Relaxed structures: Fm-3m BaO(100) on Pnnm FeAs2(101)

5 cells of BaO(100) on 2 of FeAs2(101), with [031] along [1-1-1]; the film is strained by −3.2% and −3.5% in the plane and +2.7% along its normal. The learned potential PET-MAD placed the film on the substrate, for up to three pairs of terminations. DFT then relaxed up to 6 Å on each side of the interface, with the rest of the substrate held and the rest of the film rigid, and the same atoms of each slab alone.

The interface (72 As, 35 Ba, 36 Fe and 35 O atoms), relaxed in r2SCAN+rVV10:
178
Lattice="5.9521 5.9724 0 -5.9521 5.9724 0 0 0 56" pbc="T T F"
As 0.867 1.219 7.564
As -3.843 4.206 7.558
As 2.109 4.206 7.558
As 0.867 7.192 7.564
Fe 0.061 5.087 7.987
Fe -3.034 8.074 7.989
Fe 2.918 8.074 7.989
Fe 0.061 11.059 7.987
As -0.834 2.955 8.135
As -2.14 5.944 8.135
As 3.812 5.944 8.135
As -0.834 8.928 8.135
As 2.159 2.828 10.002
As -5.133 5.809 10.002
As 0.819 5.809 10.002
As 2.159 8.8 10.002
Fe -0.011 3.637 10.437
Fe -2.964 6.624 10.435
Fe 2.988 6.624 10.435
Fe -0.011 9.609 10.437
As -0.828 1.507 10.84
As -2.146 4.496 10.841
As 3.806 4.496 10.841
As -0.828 7.479 10.84
As 0.818 4.431 12.477
As -3.794 7.417 12.477
As 2.158 7.417 12.477
As 0.818 10.403 12.477
Fe 0 2.266 12.926
Fe -2.976 5.252 12.926
Fe 2.976 5.252 12.926
Fe 0 8.238 12.926
As -2.158 3.087 13.374
As -0.818 6.073 13.374
As 5.134 6.073 13.374
As -2.158 9.059 13.374
As 0.818 3.058 14.99
As -3.794 6.044 14.99
As 2.158 6.044 14.99
As 0.818 9.03 14.99
Fe 0 0.893 15.439
Fe -2.976 3.879 15.439
Fe 2.976 3.879 15.439
Fe 0 6.865 15.439
As -0.818 4.7 15.887
As -2.158 7.686 15.887
As 3.794 7.686 15.887
As -0.818 10.672 15.887
As 0.818 1.685 17.503
As -3.794 4.671 17.503
As 2.158 4.671 17.503
As 0.818 7.657 17.503
Fe 0 5.492 17.952
Fe -2.976 8.478 17.952
Fe 2.976 8.478 17.952
Fe 0 11.464 17.952
As -0.818 3.327 18.4
As -2.158 6.313 18.4
As 3.794 6.313 18.4
As -0.818 9.299 18.4
As 2.158 3.298 20.016
As -5.134 6.284 20.016
As 0.818 6.284 20.016
As 2.158 9.27 20.016
Fe 0 4.119 20.465
Fe -2.976 7.105 20.465
Fe 2.976 7.105 20.465
Fe 0 10.091 20.465
As -0.818 1.954 20.913
As -2.158 4.94 20.913
As 3.794 4.94 20.913
As -0.818 7.926 20.913
As 0.818 4.911 22.529
As -3.794 7.897 22.529
As 2.158 7.897 22.529
As 0.818 10.884 22.529
Fe 0 2.746 22.977
Fe -2.976 5.732 22.977
Fe 2.976 5.732 22.977
Fe 0 8.718 22.977
As -2.158 3.567 23.426
As -0.818 6.553 23.426
As 5.134 6.553 23.426
As -2.158 9.539 23.426
As -3.805 6.51 25.037
As 0.829 3.517 25.051
As 2.146 6.507 25.054
As 0.807 9.499 25.052
Fe 0.007 1.395 25.52
Fe -3.002 4.375 25.469
Fe 2.959 4.382 25.502
Fe 0.018 7.358 25.469
As -2.151 2.182 25.909
As -0.836 5.164 25.858
As 5.115 5.189 25.939
As -2.14 8.17 25.878
As -3.813 5.026 27.66
As 2.15 5.027 27.702
As 0.865 7.977 27.708
As 0.863 2.03 27.75
Fe -0.069 5.866 27.852
Fe -2.889 8.872 27.897
Fe 3.047 8.869 27.884
Fe -0.034 11.839 27.955
As -2.098 6.749 28.252
As -0.812 9.712 28.342
As -0.851 3.788 28.36
As 3.804 6.743 28.64
O 3.461 6.715 30.423
Ba 2.168 9.364 31.018
Ba 0.905 5.589 31.163
Ba -0.049 2.036 31.345
Ba -2.526 6.853 31.522
Ba -1.352 10.331 31.526
O 2.182 3.302 31.704
O -1.386 4.383 31.676
O -4.89 5.593 31.682
O -0.015 8.035 31.698
O -0.198 1.968 34.067
Ba -1.337 4.411 34.242
O -2.528 6.834 34.188
O -1.387 10.436 34.2
Ba 2.177 3.242 34.307
Ba -4.89 5.579 34.284
O 1.08 5.645 34.299
Ba -0.106 8.004 34.283
Ba 3.399 6.834 34.385
O 2.276 9.169 34.444
Ba -0.152 2.038 37.14
O 2.229 3.232 37.14
O -1.342 4.426 37.14
O -4.913 5.621 37.14
Ba 1.039 5.621 37.14
Ba -2.532 6.815 37.14
O 3.42 6.815 37.14
O -0.152 8.01 37.14
Ba 2.229 9.204 37.14
Ba -1.342 10.399 37.14
O -0.152 2.038 39.972
Ba 2.229 3.232 39.972
Ba -1.342 4.426 39.972
Ba -4.913 5.621 39.972
O 1.039 5.621 39.972
O -2.532 6.815 39.972
Ba 3.42 6.815 39.972
Ba -0.152 8.01 39.972
O 2.229 9.204 39.972
O -1.342 10.399 39.972
Ba -0.152 2.038 42.803
O 2.229 3.232 42.803
O -1.342 4.426 42.803
O -4.913 5.621 42.803
Ba 1.039 5.621 42.803
Ba -2.532 6.815 42.803
O 3.42 6.815 42.803
O -0.152 8.01 42.803
Ba 2.229 9.204 42.803
Ba -1.342 10.399 42.803
O -0.152 2.04 45.715
Ba 2.229 3.233 45.65
Ba -1.342 4.428 45.65
Ba -4.913 5.622 45.65
O 1.038 5.624 45.715
O -2.533 6.818 45.715
Ba 3.42 6.817 45.65
Ba -0.152 8.011 45.65
O 2.229 9.207 45.715
O -1.343 10.402 45.715
O 2.232 3.226 48.285
O -1.339 4.421 48.285
O -4.91 5.615 48.285
O 3.423 6.81 48.285
O -0.149 8.004 48.285
Ba -0.15 2.036 48.47
Ba 1.04 5.62 48.47
Ba -2.531 6.814 48.47
Ba 2.231 9.203 48.47
Ba -1.341 10.397 48.47

The strained slab of Fm-3m BaO(100) alone (35 Ba and 35 O atoms), relaxed in r2SCAN+rVV10:
70
Lattice="5.9521 5.9724 0 -5.9521 5.9724 0 0 0 30.24" pbc="T T F"
Ba -0.152 2.03 6.638
Ba 1.038 5.613 6.637
Ba -2.533 6.807 6.638
Ba 2.23 9.197 6.639
Ba -1.342 10.391 6.637
O 2.231 3.223 6.809
O -1.341 4.418 6.809
O -4.913 5.612 6.809
O 3.42 6.805 6.809
O -0.151 8 6.809
O -0.152 2.03 9.338
O 1.039 5.614 9.342
O -2.533 6.808 9.341
O 2.23 9.197 9.338
O -1.342 10.391 9.342
Ba 2.229 3.225 9.448
Ba -1.342 4.42 9.449
Ba -4.913 5.614 9.449
Ba 3.419 6.808 9.448
Ba -0.152 8.003 9.448
Ba -0.151 2.032 12.292
O 2.23 3.226 12.292
O -1.341 4.421 12.292
O -4.912 5.615 12.292
Ba 1.04 5.615 12.292
Ba -2.532 6.81 12.292
O 3.421 6.81 12.292
O -0.151 8.004 12.292
Ba 2.23 9.199 12.292
Ba -1.341 10.393 12.292
O -0.151 2.032 15.124
Ba 2.23 3.226 15.124
Ba -1.341 4.421 15.124
Ba -4.912 5.615 15.124
O 1.04 5.615 15.124
O -2.532 6.81 15.124
Ba 3.421 6.81 15.124
Ba -0.151 8.004 15.124
O 2.23 9.199 15.124
O -1.341 10.393 15.124
Ba -0.151 2.032 17.955
O 2.23 3.226 17.955
O -1.341 4.421 17.955
O -4.912 5.615 17.955
Ba 1.04 5.615 17.955
Ba -2.532 6.81 17.955
O 3.421 6.81 17.955
O -0.151 8.004 17.955
Ba 2.23 9.199 17.955
Ba -1.341 10.393 17.955
Ba 2.23 3.228 20.803
Ba -1.341 4.422 20.803
Ba -4.913 5.616 20.803
Ba 3.42 6.811 20.803
Ba -0.151 8.005 20.803
O -0.151 2.035 20.867
O 1.039 5.618 20.867
O -2.532 6.813 20.867
O 2.229 9.202 20.867
O -1.342 10.396 20.867
O 2.233 3.221 23.437
O -1.338 4.415 23.437
O -4.909 5.61 23.437
O 3.424 6.804 23.437
O -0.148 7.999 23.437
Ba -0.15 2.03 23.622
Ba 1.041 5.614 23.622
Ba -2.53 6.808 23.622
Ba 2.231 9.197 23.622
Ba -1.34 10.392 23.622
